Relaxed structures from a DFT study of the aqueous cleavage of the Ge-H bond of Ge(SiH3)2F-H (a cluster model of SiGe) by F⁻; 3 further explicit waters

They can include metastable forms and fragments. Learned potentials proposed many of the starting structures.

The reactants' complex (2 F, 1 Ge, 13 H, 3 O and 2 Si atoms, charge -1, singlet), relaxed in B3LYP-D4 in a continuum of water:
21
pbc="F F F"
F 3.064 -0.478 0.135
Ge 1.309 0.099 -0.144
Si 0.817 -0.92 -2.25
Si 1.551 2.473 -0.017
H 0.664 -0.558 1.089
F -2.589 -0.787 0.759
O -1.615 0.13 3.013
O -1.18 -2.98 0.74
O -1.111 0.915 -0.423
H -0.328 -1.855 -2.125
H 0.47 0.139 -3.232
H 2.001 -1.667 -2.752
H 1 3.098 -1.246
H 0.825 3.001 1.166
H 2.987 2.842 0.102
H -2.005 -0.224 2.17
H -0.673 0.232 2.81
H -1.723 -2.145 0.736
H -0.265 -2.666 0.788
H -1.735 0.237 -0.017
H -1.464 1.115 -1.303

The products' complex (2 F, 1 Ge, 13 H, 3 O and 2 Si atoms, charge -1, singlet), relaxed in B3LYP-D4 in a continuum of water:
21
pbc="F F F"
F 2.493 -0.125 -0.811
Ge 0.792 0.234 0.042
Si 1.717 0.857 2.16
Si -0.209 -1.837 -0.63
H 1.875 -2.553 2.029
F -1.003 0.771 0.803
O -1.752 1.586 -2.669
O -3.302 0.683 -0.47
O 0.555 1.64 -1.129
H 3.18 0.606 2.233
H 1.048 0.098 3.247
H 1.472 2.308 2.377
H -0.882 -2.469 0.535
H 0.795 -2.786 -1.175
H -1.231 -1.57 -1.676
H -0.905 1.608 -2.166
H 2.414 -2.425 1.507
H -3.546 -0.25 -0.557
H -2.395 1.261 -2.003
H -2.457 0.679 0.049
H 1.343 1.686 -1.695

An intermediate (2 F, 1 Ge, 13 H, 3 O and 2 Si atoms, charge -1, singlet), relaxed in B3LYP-D4 in a continuum of water:
21
pbc="F F F"
F 1.481 -2.479 -2.42
Ge 0.902 -0.922 -1.478
Si 0.496 -1.941 0.644
Si -0.92 -0.312 -2.893
H 2.231 -0.166 -1.656
F 0.239 0.922 -0.408
O 1.781 1.775 1.528
O -0.542 1.843 3.145
O -2.045 1.127 0.859
H 1.339 -1.31 1.692
H -0.931 -1.763 1.018
H 0.793 -3.398 0.615
H -0.722 1.059 -3.431
H -2.183 -0.333 -2.11
H -1.067 -1.25 -4.039
H 1.242 1.443 0.762
H 2.341 1.025 1.778
H 0.329 1.844 2.69
H -1.162 1.588 2.427
H -2.393 0.227 0.946
H -1.209 1.023 0.332

An intermediate (2 F, 1 Ge, 13 H, 3 O and 2 Si atoms, charge -1, singlet), relaxed in B3LYP-D4 in a continuum of water:
21
pbc="F F F"
F -0.618 1.095 -1.103
Ge -0.544 -0.28 0.711
Si 1.316 -1.168 -0.494
Si -0.358 1.832 1.802
H -1.942 -0.712 0.244
F -1.112 -3.773 1.824
O -1.589 -0.19 -3.169
O -0.594 -1.486 2.266
O 1.363 2.607 -1.907
H 2.334 -0.106 -0.702
H 0.878 -1.671 -1.823
H 1.954 -2.29 0.246
H 0.868 2.53 1.339
H -0.274 1.674 3.28
H -1.538 2.679 1.489
H -1.219 0.297 -2.386
H -1.056 -0.996 -3.223
H -0.871 -2.774 2.019
H 0.215 -1.438 2.798
H 2.165 2.142 -1.625
H 0.621 2.029 -1.588

A reactant or product on its own (2 F, 1 Ge, 6 H and 2 Si atoms, singlet), relaxed in B3LYP-D4 in a continuum of water:
11
pbc="F F F"
F -0.388 0.747 -2.082
Ge -0.264 -0.148 -0.521
F -1.171 -1.633 -0.996
Si -1.707 1.02 1.019
Si 2.043 -0.828 -0.354
H -3.036 1.134 0.375
H -1.114 2.354 1.272
H -1.778 0.223 2.265
H 2.376 -1.55 -1.605
H 2.866 0.393 -0.201
H 2.173 -1.712 0.828
